Relaxed point defects in Y2Sm3PbPt2 (P-42m)

Each is one defect in a periodic cell, named by the atoms that it adds and removes. Nearby atoms may have rearranged, and its site needn't be the most stable one. Unless it was free, the lattice is the bulk crystal's, which may come from another functional.

One interstitial H atom (HPb4Pt8Sm12Y8, net moment 0.8 μB), relaxed in r2SCAN with the lattice free:
33
Lattice="0 0 -13.7804 7.9128 0 13.7804 0 -7.9129 13.7804" pbc="T T T"
Sm 1.259 -1.256 -5.283
Y 0.002 -3.956 -3.407
Pt 2.861 -2.859 -3.422
Y 3.959 0.001 -3.407
Y 1.235 -1.232 -1.543
Pb 0.002 -3.956 -0.001
H 0.002 0.001 -0.001
Pb 3.959 0.001 -0.001
Y 1.235 -6.68 1.541
Y 6.683 -1.232 1.541
Sm 2.707 -2.705 1.561
Pt 2.861 -5.053 3.42
Y 0.002 -3.956 3.405
Pt 5.056 -2.859 3.42
Pt 1.095 -1.092 3.404
Y 3.959 0.001 3.405
Sm 1.259 -6.656 5.28
Sm 5.219 -5.216 5.318
Sm 2.698 -2.695 5.318
Sm 6.659 -1.256 5.28
Pb 0.002 -3.956 6.889
Pb 3.959 0.001 6.889
Sm 2.698 -5.216 8.46
Sm 5.219 -2.695 8.46
Pt 1.095 -6.82 10.374
Pt 5.056 -5.053 10.358
Pt 6.823 -1.092 10.374
Y 6.683 -6.68 12.237
Sm 2.707 -5.207 12.217
Sm 5.21 -2.705 12.217
Sm 5.21 -5.207 15.342
Pt 6.823 -6.82 17.184
Sm 6.659 -6.656 22.278
